Relaxed surfaces of Zn3Cu4Ga2 (P4/mmm)

Miller indices refer to the conventional cell with roughly a = 2.9 Å, c = 14.5 Å. A slab's termination, or an adsorbate's site, needn't be the most stable one. Unless it was free, the lattice is the bulk crystal's, which may come from another functional.

A (104) slab (20 Cu, 10 Ga and 15 Zn atoms), relaxed in r2SCAN+rVV10 with the first 15 atoms held:
45
Lattice="2.8668 0 0 0 18.4782 0 0 0 24.6627" pbc="T T F"
Zn 0 9.032 10.488
Cu 1.433 6.943 10.662
Ga 0 4.869 10.849
Ga 0 1.156 11.566
Cu 1.433 17.56 11.753
Zn 0 15.47 11.927
Cu 1.433 13.425 12.136
Zn 0 11.362 12.331
Cu 1.433 9.299 12.527
Zn 0 7.253 12.736
Cu 1.433 5.163 12.91
Ga 0 3.09 13.097
Ga 0 17.855 13.814
Cu 1.433 15.781 14.001
Zn 0 13.691 14.175
Zn 0 0.508 7.288
Ga 0 4.586 7.337
Cu 1.433 2.571 7.379
Zn 0 14.942 7.703
Cu 1.433 16.988 7.707
Zn 0 10.896 8.111
Cu 1.433 12.938 8.077
Ga 0 6.835 8.458
Cu 1.433 8.867 8.451
Ga 0 2.836 9.439
Cu 1.433 0.785 9.482
Zn 0 17.198 9.704
Cu 1.433 15.146 9.864
Zn 0 13.103 10.099
Cu 1.433 11.053 10.252
Cu 1.433 11.671 14.411
Zn 0 9.621 14.564
Cu 1.433 7.578 14.799
Zn 0 5.526 14.959
Ga 0 1.409 15.224
Cu 1.433 3.461 15.18
Cu 1.433 13.856 16.212
Ga 0 15.889 16.205
Cu 1.433 9.785 16.586
Zn 0 11.828 16.551
Cu 1.433 5.736 16.955
Zn 0 7.782 16.96
Cu 1.433 1.674 17.284
Ga 0 18.137 17.326
Zn 0 3.738 17.375

A (105) slab (24 Cu, 12 Ga and 18 Zn atoms), relaxed in r2SCAN+rVV10 with the first 18 atoms held:
54
Lattice="2.8668 0 0 0 20.3816 0 0 0 24.6335" pbc="T T F"
Ga 0 1.995 11.146
Cu 1.433 4.076 11.189
Zn 0 6.173 11.246
Cu 1.433 8.229 11.264
Zn 0 10.301 11.298
Cu 1.433 12.373 11.331
Zn 0 14.429 11.349
Cu 1.433 16.525 11.406
Ga 0 18.607 11.449
Cu 1.433 2.06 13.227
Ga 0 20.36 13.184
Zn 0 4.157 13.285
Cu 1.433 6.213 13.303
Zn 0 8.285 13.336
Cu 1.433 10.356 13.369
Zn 0 12.413 13.387
Cu 1.433 14.509 13.445
Ga 0 16.591 13.487
Zn 0 10.417 7.041
Ga 0 6.368 7.068
Cu 1.433 8.394 7.139
Zn 0 14.412 7.089
Zn 0 18.415 7.123
Cu 1.433 12.411 7.258
Cu 1.433 16.412 7.334
Cu 1.433 0.048 7.431
Ga 0 2.035 7.499
Ga 0 4.012 9.008
Cu 1.433 6.042 9.18
Zn 0 8.156 9.218
Cu 1.433 10.219 9.201
Zn 0 12.279 9.28
Cu 1.433 14.337 9.268
Zn 0 16.395 9.34
Cu 1.433 18.471 9.34
Ga 0 0.143 9.51
Ga 0 18.442 15.124
Cu 1.433 0.114 15.293
Zn 0 2.191 15.293
Cu 1.433 4.248 15.366
Zn 0 6.306 15.353
Cu 1.433 8.367 15.432
Zn 0 10.429 15.415
Cu 1.433 12.543 15.453
Ga 0 14.574 15.625
Ga 0 16.551 17.135
Cu 1.433 18.537 17.203
Cu 1.433 2.173 17.3
Cu 1.433 6.175 17.375
Zn 0 0.171 17.511
Zn 0 4.173 17.544
Cu 1.433 10.192 17.495
Zn 0 8.169 17.593
Ga 0 12.217 17.565

A (110) slab (24 Cu, 12 Ga and 18 Zn atoms), relaxed in r2SCAN+rVV10:
54
Lattice="4.0543 0 0 0 14.4896 0 0 0 24.2757" pbc="T T F"
Zn 2.027 2.95 6.915
Zn 2.027 11.539 6.915
Zn 2.027 0 7.001
Ga 2.027 5.913 6.97
Ga 2.027 8.577 6.97
Cu 0 1.519 7.147
Cu 0 12.971 7.147
Cu 0 4.378 7.153
Cu 0 10.112 7.153
Ga 0 6.006 9.018
Ga 0 8.483 9.018
Zn 0 0 9.109
Cu 2.027 1.532 9.054
Cu 2.027 4.471 9.114
Cu 2.027 10.018 9.114
Cu 2.027 12.957 9.054
Zn 0 2.958 9.175
Zn 0 11.532 9.175
Zn 2.027 0 11.063
Zn 2.027 2.965 11.127
Cu 0 4.532 11.139
Ga 2.027 6.017 11.085
Ga 2.027 8.473 11.085
Cu 0 9.957 11.139
Zn 2.027 11.525 11.127
Cu 0 1.465 11.162
Cu 0 13.025 11.162
Cu 2.027 1.465 13.113
Zn 0 2.965 13.148
Cu 2.027 4.532 13.136
Cu 2.027 9.957 13.136
Zn 0 11.525 13.148
Cu 2.027 13.025 13.113
Zn 0 0 13.213
Ga 0 6.017 13.191
Ga 0 8.473 13.191
Zn 2.027 2.958 15.101
Zn 2.027 11.532 15.101
Zn 2.027 0 15.166
Cu 0 1.532 15.221
Cu 0 4.471 15.162
Cu 0 10.018 15.162
Cu 0 12.957 15.221
Ga 2.027 6.006 15.258
Ga 2.027 8.483 15.258
Cu 2.027 1.519 17.129
Cu 2.027 4.378 17.123
Cu 2.027 10.112 17.123
Cu 2.027 12.971 17.129
Zn 0 0 17.275
Ga 0 5.913 17.306
Ga 0 8.577 17.306
Zn 0 2.95 17.36
Zn 0 11.539 17.36

A (001) slab (4 Cu, 2 Ga and 3 Zn atoms), relaxed in r2SCAN+rVV10:
9
Lattice="2.8668 0 0 0 2.8668 0 0 0 26.1628" pbc="T T F"
Ga 0 0 6.897
Cu 1.433 1.433 8.567
Zn 0 0 10.076
Cu 1.433 1.433 11.589
Zn 0 0 13.081
Cu 1.433 1.433 14.574
Zn 0 0 16.087
Cu 1.433 1.433 17.596
Ga 0 0 19.266

A (1 0 10) slab (32 Cu, 16 Ga and 24 Zn atoms), relaxed in r2SCAN+rVV10 with the first 40 atoms held:
72
Lattice="2.8668 0 0 0 32.1217 0 0 0 28.7497" pbc="T T F"
Cu 1.433 4.582 11.746
Cu 1.433 30.231 11.65
Cu 1.433 11.049 11.831
Cu 1.433 17.522 11.927
Ga 0 25.712 12.243
Zn 0 0.079 12.37
Zn 0 6.536 12.435
Zn 0 12.993 12.5
Ga 0 19.482 12.627
Cu 1.433 27.672 12.944
Cu 1.433 2.023 13.04
Cu 1.433 8.49 13.124
Cu 1.433 14.963 13.22
Ga 0 23.153 13.536
Zn 0 3.977 13.728
Zn 0 29.642 13.663
Zn 0 10.435 13.793
Ga 0 16.923 13.921
Cu 1.433 25.114 14.237
Cu 1.433 31.586 14.333
Cu 1.433 5.932 14.417
Cu 1.433 12.404 14.513
Ga 0 20.595 14.829
Zn 0 1.419 15.021
Zn 0 27.083 14.956
Zn 0 7.876 15.086
Ga 0 14.365 15.214
Cu 1.433 22.555 15.53
Cu 1.433 29.028 15.626
Cu 1.433 3.373 15.71
Cu 1.433 9.846 15.806
Ga 0 18.036 16.122
Zn 0 24.525 16.25
Zn 0 30.982 16.315
Zn 0 5.317 16.38
Ga 0 11.806 16.507
Cu 1.433 19.996 16.823
Cu 1.433 26.469 16.919
Cu 1.433 0.814 17.003
Cu 1.433 7.287 17.099
Ga 0 4.181 7.2
Cu 1.433 6.088 7.927
Ga 0 0.94 8.236
Zn 0 8.047 8.459
Cu 1.433 2.937 8.919
Cu 1.433 9.872 9.308
Ga 0 30.717 9.546
Zn 0 5.033 9.754
Zn 0 11.826 9.79
Cu 1.433 0.641 10.439
Cu 1.433 7.052 10.412
Cu 1.433 13.678 10.6
Ga 0 28.199 10.812
Zn 0 2.621 11.023
Zn 0 15.649 11.095
Zn 0 9.048 11.155
Zn 0 28.47 17.595
Zn 0 2.775 17.727
Zn 0 21.869 17.655
Ga 0 9.319 17.938
Cu 1.433 23.84 18.15
Cu 1.433 4.755 18.311
Cu 1.433 30.466 18.338
Zn 0 0.364 18.995
Zn 0 25.692 18.96
Ga 0 6.801 19.204
Cu 1.433 27.646 19.442
Cu 1.433 2.46 19.83
Zn 0 29.471 20.291
Ga 0 4.456 20.514
Cu 1.433 31.43 20.823
Ga 0 1.216 21.55

A (103) slab (20 Cu, 10 Ga and 15 Zn atoms), relaxed in r2SCAN+rVV10 with the first 16 atoms held:
45
Lattice="2.8668 0 0 0 16.8498 0 0 0 25.9973" pbc="T T F"
Cu 1.433 9.321 10.935
Zn 0 1.091 11.052
Ga 0 7.291 11.397
Cu 1.433 15.941 11.532
Zn 0 13.923 12
Cu 1.433 11.905 12.469
Ga 0 3.706 12.604
Zn 0 9.905 12.949
Cu 1.433 1.676 13.066
Cu 1.433 7.857 13.401
Zn 0 16.478 13.517
Ga 0 5.827 13.863
Cu 1.433 14.478 13.997
Zn 0 12.46 14.466
Cu 1.433 10.442 14.935
Ga 0 2.243 15.069
Zn 0 16.777 7.168
Cu 1.433 14.823 7.594
Zn 0 12.834 7.86
Ga 0 6.591 7.987
Cu 1.433 4.617 8.242
Zn 0 2.587 8.286
Cu 1.433 10.928 8.517
Ga 0 8.943 8.788
Cu 1.433 0.699 9.054
Zn 0 15.446 9.566
Cu 1.433 13.393 9.948
Ga 0 5.098 10.277
Cu 1.433 3.074 10.509
Zn 0 11.391 10.507
Cu 1.433 0.234 15.549
Zn 0 8.481 15.486
Cu 1.433 6.463 15.884
Zn 0 15.021 15.962
Ga 0 4.442 16.195
Cu 1.433 13.026 16.459
Zn 0 10.944 16.89
Cu 1.433 9 17.527
Ga 0 0.58 17.719
Zn 0 7.009 18.032
Cu 1.433 15.422 17.971
Cu 1.433 4.957 18.21
Ga 0 2.966 18.501
Zn 0 13.468 18.579
Cu 1.433 11.448 18.765

A (103) slab (40 Cu, 20 Ga and 30 Zn atoms), relaxed in r2SCAN+rVV10 with the first 36 atoms held:
90
Lattice="2.8668 0 0 0 33.6995 0 0 0 26.4662" pbc="T T F"
Cu 1.433 9.321 10.935
Cu 1.433 26.17 10.935
Zn 0 1.091 11.052
Zn 0 17.941 11.052
Ga 0 7.291 11.397
Ga 0 24.14 11.397
Cu 1.433 15.941 11.532
Cu 1.433 32.791 11.532
Zn 0 13.923 12
Zn 0 30.773 12
Cu 1.433 11.905 12.469
Cu 1.433 28.755 12.469
Ga 0 3.706 12.604
Ga 0 20.556 12.604
Zn 0 9.905 12.949
Zn 0 26.755 12.949
Cu 1.433 1.676 13.066
Cu 1.433 18.526 13.066
Cu 1.433 7.857 13.401
Cu 1.433 24.707 13.401
Zn 0 16.478 13.517
Zn 0 33.328 13.517
Ga 0 5.827 13.863
Ga 0 22.677 13.863
Cu 1.433 14.478 13.997
Cu 1.433 31.328 13.997
Zn 0 12.46 14.466
Zn 0 29.31 14.466
Cu 1.433 10.442 14.935
Cu 1.433 27.291 14.935
Ga 0 2.243 15.069
Ga 0 19.093 15.069
Zn 0 8.442 15.415
Zn 0 25.292 15.415
Cu 1.433 0.213 15.531
Cu 1.433 17.063 15.531
Zn 0 33.616 7.175
Cu 1.433 31.657 7.605
Cu 1.433 15.024 7.694
Zn 0 13 7.879
Ga 0 23.401 7.948
Zn 0 29.662 7.872
Ga 0 6.649 8.019
Cu 1.433 4.656 8.238
Zn 0 2.618 8.291
Cu 1.433 21.421 8.254
Zn 0 19.373 8.428
Cu 1.433 11.041 8.479
Cu 1.433 27.747 8.528
Ga 0 9.037 8.75
Ga 0 25.755 8.789
Cu 1.433 0.719 9.048
Cu 1.433 17.413 9.008
Zn 0 15.455 9.583
Zn 0 32.305 9.568
Cu 1.433 30.249 9.949
Cu 1.433 13.371 10.006
Ga 0 5.1 10.273
Ga 0 21.949 10.269
Cu 1.433 3.08 10.513
Zn 0 11.378 10.5
Zn 0 28.242 10.507
Cu 1.433 19.928 10.564
Cu 1.433 23.305 15.903
Cu 1.433 6.454 15.954
Zn 0 14.991 15.959
Zn 0 31.855 15.966
Ga 0 4.434 16.193
Ga 0 21.284 16.197
Cu 1.433 12.984 16.517
Cu 1.433 29.862 16.46
Zn 0 10.928 16.899
Zn 0 27.778 16.883
Cu 1.433 8.815 17.419
Cu 1.433 25.82 17.459
Ga 0 0.497 17.716
Ga 0 17.478 17.677
Cu 1.433 15.486 17.938
Zn 0 23.86 18.038
Cu 1.433 32.192 17.987
Cu 1.433 4.877 18.228
Zn 0 6.916 18.175
Cu 1.433 21.812 18.212
Ga 0 2.884 18.447
Ga 0 19.832 18.518
Zn 0 13.571 18.594
Zn 0 30.233 18.587
Cu 1.433 28.209 18.772
Cu 1.433 11.576 18.861
Zn 0 9.617 19.291

A (106) slab (24 Cu, 12 Ga and 18 Zn atoms), relaxed in r2SCAN+rVV10 with the first 20 atoms held:
54
Lattice="2.8668 0 0 0 22.4903 0 0 0 25.1821" pbc="T T F"
Ga 0 19.786 10.724
Ga 0 1.077 10.764
Cu 1.433 3.146 10.995
Zn 0 5.229 11.242
Cu 1.433 7.275 11.447
Zn 0 9.335 11.668
Cu 1.433 11.395 11.888
Zn 0 13.441 12.093
Cu 1.433 15.524 12.34
Ga 0 17.593 12.571
Ga 0 21.375 12.611
Cu 1.433 0.954 12.842
Zn 0 3.036 13.089
Cu 1.433 5.082 13.294
Zn 0 7.142 13.515
Cu 1.433 9.203 13.735
Zn 0 11.249 13.94
Cu 1.433 13.331 14.187
Ga 0 15.4 14.418
Ga 0 19.182 14.458
Ga 0 5.893 7.095
Cu 1.433 7.898 7.377
Zn 0 9.916 7.438
Cu 1.433 11.878 7.841
Zn 0 13.892 7.866
Cu 1.433 15.875 8.294
Zn 0 17.9 8.256
Cu 1.433 19.911 8.663
Ga 0 3.098 8.826
Ga 0 21.911 8.882
Cu 1.433 5.189 9.114
Zn 0 7.354 9.41
Cu 1.433 9.438 9.579
Zn 0 11.503 9.839
Cu 1.433 13.571 10.016
Zn 0 15.625 10.281
Cu 1.433 17.714 10.468
Cu 1.433 21.254 14.714
Zn 0 0.853 14.901
Cu 1.433 2.906 15.166
Zn 0 4.975 15.343
Cu 1.433 7.04 15.603
Zn 0 9.124 15.772
Cu 1.433 11.288 16.068
Ga 0 17.057 16.301
Ga 0 13.38 16.356
Cu 1.433 19.057 16.519
Cu 1.433 0.602 16.889
Zn 0 21.067 16.926
Zn 0 2.585 17.316
Cu 1.433 4.599 17.341
Zn 0 6.561 17.744
Cu 1.433 8.58 17.805
Ga 0 10.585 18.087

A (108) slab (28 Cu, 14 Ga and 21 Zn atoms), relaxed in r2SCAN+rVV10 with the first 27 atoms held:
63
Lattice="2.8668 0 0 0 27.1281 0 0 0 27.3667" pbc="T T F"
Zn 0 14.173 11.601
Cu 1.433 5.728 11.653
Ga 0 24.386 11.664
Cu 1.433 16.203 12.13
Zn 0 7.739 12.152
Cu 1.433 26.404 12.175
Ga 0 18.221 12.641
Zn 0 1.305 12.703
Cu 1.433 9.75 12.651
Zn 0 11.749 13.132
Cu 1.433 3.305 13.184
Ga 0 21.962 13.195
Zn 0 5.315 13.683
Cu 1.433 13.779 13.661
Cu 1.433 23.98 13.706
Cu 1.433 7.326 14.183
Ga 0 15.797 14.172
Zn 0 26.01 14.234
Cu 1.433 0.881 14.715
Zn 0 9.326 14.664
Ga 0 19.538 14.726
Zn 0 2.892 15.215
Cu 1.433 11.355 15.192
Cu 1.433 21.557 15.237
Cu 1.433 4.903 15.714
Ga 0 13.374 15.703
Zn 0 23.586 15.765
Ga 0 4.923 7.166
Cu 1.433 6.883 7.704
Zn 0 8.874 8.05
Ga 0 1.77 8.508
Cu 1.433 10.764 8.723
Cu 1.433 3.824 8.983
Zn 0 12.756 8.988
Zn 0 6.003 9.627
Cu 1.433 14.659 9.66
Zn 0 16.659 9.951
Cu 1.433 8.066 10.089
Ga 0 26.722 10.055
Zn 0 10.102 10.637
Cu 1.433 18.597 10.608
Cu 1.433 1.705 10.738
Zn 0 3.72 11.115
Cu 1.433 12.147 11.08
Ga 0 20.544 11.126
Ga 0 17.215 16.241
Zn 0 6.911 16.252
Cu 1.433 25.612 16.286
Cu 1.433 8.926 16.628
Zn 0 0.529 16.729
Cu 1.433 19.162 16.759
Cu 1.433 2.565 17.278
Ga 0 11.037 17.312
Zn 0 21.1 17.416
Zn 0 4.628 17.739
Cu 1.433 23.1 17.706
Cu 1.433 6.807 18.384
Zn 0 25.003 18.379
Cu 1.433 26.995 18.644
Ga 0 8.861 18.859
Zn 0 1.757 19.317
Cu 1.433 3.748 19.663
Ga 0 5.708 20.201

A (109) slab (32 Cu, 16 Ga and 24 Zn atoms), relaxed in r2SCAN+rVV10 with the first 40 atoms held:
72
Lattice="2.8668 0 0 0 29.5914 0 0 0 28.8341" pbc="T T F"
Cu 1.433 18.048 11.323
Cu 1.433 11.577 11.51
Cu 1.433 5.112 11.709
Ga 0 20.037 11.938
Cu 1.433 28.233 11.896
Zn 0 13.549 12.094
Zn 0 7.095 12.311
Zn 0 0.641 12.529
Cu 1.433 15.548 12.727
Ga 0 23.744 12.685
Cu 1.433 9.077 12.914
Cu 1.433 2.613 13.113
Ga 0 17.537 13.342
Cu 1.433 25.733 13.3
Zn 0 11.049 13.498
Zn 0 4.595 13.715
Zn 0 27.733 13.932
Cu 1.433 13.048 14.131
Ga 0 21.245 14.089
Cu 1.433 6.578 14.318
Cu 1.433 0.113 14.516
Ga 0 15.038 14.745
Cu 1.433 23.234 14.703
Zn 0 8.55 14.902
Zn 0 2.096 15.119
Zn 0 25.233 15.336
Cu 1.433 10.549 15.535
Ga 0 18.745 15.492
Cu 1.433 4.078 15.722
Cu 1.433 27.205 15.92
Ga 0 12.538 16.149
Cu 1.433 20.734 16.107
Zn 0 6.05 16.305
Zn 0 29.187 16.523
Zn 0 22.734 16.74
Cu 1.433 8.049 16.938
Ga 0 16.245 16.896
Cu 1.433 1.578 17.125
Cu 1.433 24.705 17.324
Cu 1.433 18.235 17.511
Ga 0 4.532 7.179
Cu 1.433 6.465 7.831
Zn 0 8.443 8.277
Ga 0 1.336 8.371
Cu 1.433 3.36 8.954
Cu 1.433 10.306 9.037
Zn 0 12.277 9.443
Zn 0 5.492 9.701
Ga 0 28.631 9.773
Cu 1.433 14.16 10.189
Cu 1.433 7.538 10.275
Cu 1.433 1.121 10.574
Zn 0 16.143 10.583
Zn 0 9.555 10.919
Zn 0 3.123 11.071
Ga 0 26.173 11.149
Ga 0 10.109 17.685
Zn 0 3.568 17.763
Zn 0 26.727 17.915
Cu 1.433 5.57 18.261
Zn 0 20.139 18.251
Cu 1.433 22.123 18.645
Cu 1.433 28.745 18.559
Zn 0 1.199 19.133
Ga 0 7.652 19.061
Zn 0 24.006 19.391
Cu 1.433 25.977 19.797
Cu 1.433 3.331 19.88
Ga 0 5.355 20.463
Zn 0 27.84 20.557
Cu 1.433 0.225 21.003
Ga 0 2.159 21.655

A (107) slab (28 Cu, 14 Ga and 21 Zn atoms), relaxed in r2SCAN+rVV10 with the first 25 atoms held:
63
Lattice="2.8668 0 0 0 24.7519 0 0 0 27.2439" pbc="T T F"
Cu 1.433 16.928 11.398
Cu 1.433 6.444 11.57
Ga 0 18.974 11.783
Zn 0 8.482 11.944
Ga 0 22.742 12.105
Cu 1.433 10.52 12.318
Cu 1.433 0.036 12.49
Zn 0 12.545 12.674
Zn 0 2.095 12.892
Cu 1.433 14.604 13.076
Cu 1.433 4.12 13.248
Ga 0 16.65 13.461
Zn 0 6.158 13.622
Ga 0 20.418 13.783
Cu 1.433 8.196 13.996
Cu 1.433 22.464 14.168
Zn 0 10.221 14.352
Zn 0 24.522 14.57
Cu 1.433 12.279 14.754
Cu 1.433 1.796 14.926
Ga 0 14.325 15.139
Zn 0 3.834 15.3
Ga 0 18.094 15.461
Cu 1.433 5.872 15.674
Cu 1.433 20.14 15.846
Ga 0 5.354 7.139
Cu 1.433 7.346 7.552
Zn 0 9.356 7.791
Cu 1.433 11.291 8.322
Zn 0 13.294 8.485
Ga 0 2.283 8.673
Cu 1.433 4.355 9.013
Cu 1.433 15.237 9.061
Zn 0 17.262 9.2
Zn 0 6.58 9.524
Cu 1.433 19.243 9.734
Cu 1.433 8.665 9.863
Ga 0 21.22 10.119
Zn 0 10.735 10.277
Ga 0 0.231 10.356
Cu 1.433 12.802 10.609
Cu 1.433 2.395 10.908
Zn 0 14.849 11.028
Zn 0 4.418 11.157
Zn 0 7.898 16.087
Zn 0 22.219 16.216
Cu 1.433 9.921 16.336
Cu 1.433 24.265 16.635
Ga 0 12.085 16.888
Zn 0 1.581 16.967
Ga 0 15.847 17.125
Cu 1.433 3.651 17.381
Cu 1.433 17.825 17.51
Zn 0 5.736 17.72
Zn 0 19.806 18.044
Cu 1.433 7.961 18.231
Cu 1.433 21.83 18.183
Ga 0 10.033 18.571
Zn 0 23.773 18.759
Cu 1.433 1.025 18.922
Zn 0 2.96 19.453
Cu 1.433 4.97 19.692
Ga 0 6.962 20.105

A (221) slab (44 Cu, 22 Ga and 33 Zn atoms), relaxed in r2SCAN+rVV10 with the first 37 atoms held:
99
Lattice="4.0543 0 0 2.0271 29.0499 0 0 0 25.1567" pbc="T T F"
Cu 4.054 1.068 10.522
Zn 2.027 2.539 10.625
Cu 4.054 4.066 10.732
Ga 2.027 5.572 10.837
Ga 2.027 8.033 11.009
Cu 4.054 9.539 11.114
Zn 2.027 11.066 11.221
Cu 4.054 12.537 11.324
Zn 2.027 14.03 11.429
Cu 4.054 15.522 11.533
Zn 2.027 16.993 11.636
Cu 4.054 18.52 11.743
Ga 2.027 20.027 11.848
Ga 2.027 22.487 12.02
Cu 4.054 23.994 12.125
Zn 2.027 25.521 12.232
Cu 4.054 26.992 12.335
Zn 2.027 28.484 12.44
Cu 2.027 0.927 12.544
Zn 4.054 2.398 12.647
Cu 2.027 3.925 12.754
Ga 4.054 5.431 12.859
Ga 4.054 7.892 13.031
Cu 2.027 9.398 13.137
Zn 4.054 10.925 13.243
Cu 2.027 12.396 13.346
Zn 4.054 13.888 13.451
Cu 2.027 15.381 13.555
Zn 4.054 16.852 13.658
Cu 2.027 18.379 13.765
Ga 4.054 19.885 13.87
Ga 4.054 22.346 14.042
Cu 2.027 23.852 14.148
Zn 4.054 25.379 14.254
Cu 2.027 26.85 14.357
Zn 4.054 28.343 14.462
Cu 4.054 0.785 14.566
Zn 2.027 11.468 7.129
Cu 4.054 10.063 7.315
Zn 2.027 14.346 7.305
Cu 4.054 12.872 7.372
Zn 2.027 17.283 7.451
Cu 4.054 15.839 7.556
Ga 2.027 20.233 7.706
Cu 4.054 18.697 7.773
Ga 2.027 22.887 7.874
Cu 4.054 24.396 8.137
Zn 2.027 25.835 8.06
Zn 2.027 28.763 8.336
Cu 4.054 27.257 8.365
Zn 4.054 2.655 8.488
Cu 2.027 1.193 8.554
Ga 4.054 5.57 8.71
Cu 2.027 4.093 8.768
Ga 4.054 8.128 8.887
Cu 2.027 9.659 8.994
Zn 4.054 11.264 9.312
Cu 2.027 12.731 9.323
Zn 4.054 14.206 9.429
Cu 2.027 15.696 9.491
Zn 4.054 17.133 9.666
Cu 2.027 18.652 9.737
Ga 4.054 20.175 9.779
Ga 4.054 22.649 9.907
Cu 2.027 24.145 10.139
Zn 4.054 25.658 10.252
Cu 2.027 27.105 10.302
Zn 4.054 28.622 10.432
Zn 2.027 2.246 14.633
Cu 4.054 3.769 14.73
Ga 2.027 5.27 14.971
Ga 2.027 7.744 15.129
Cu 4.054 9.269 15.126
Zn 2.027 10.789 15.223
Cu 4.054 12.229 15.377
Zn 2.027 13.722 15.443
Cu 4.054 15.216 15.585
Zn 2.027 16.671 15.624
Cu 4.054 18.211 15.738
Ga 2.027 19.712 16.101
Ga 2.027 22.413 16.148
Cu 4.054 23.822 16.214
Cu 4.054 26.725 16.337
Zn 2.027 25.297 16.392
Cu 2.027 0.657 16.532
Zn 2.027 28.197 16.554
Cu 2.027 3.516 16.737
Zn 4.054 2.078 16.805
Ga 4.054 5.031 16.992
Cu 2.027 9.227 17.12
Ga 4.054 7.681 17.167
Cu 2.027 12.101 17.321
Zn 4.054 10.649 17.412
Ga 4.054 21.497 17.44
Cu 2.027 15.045 17.523
Zn 4.054 13.563 17.576
Zn 4.054 16.417 17.848
Cu 2.027 17.803 17.766
Ga 4.054 19.11 18.193
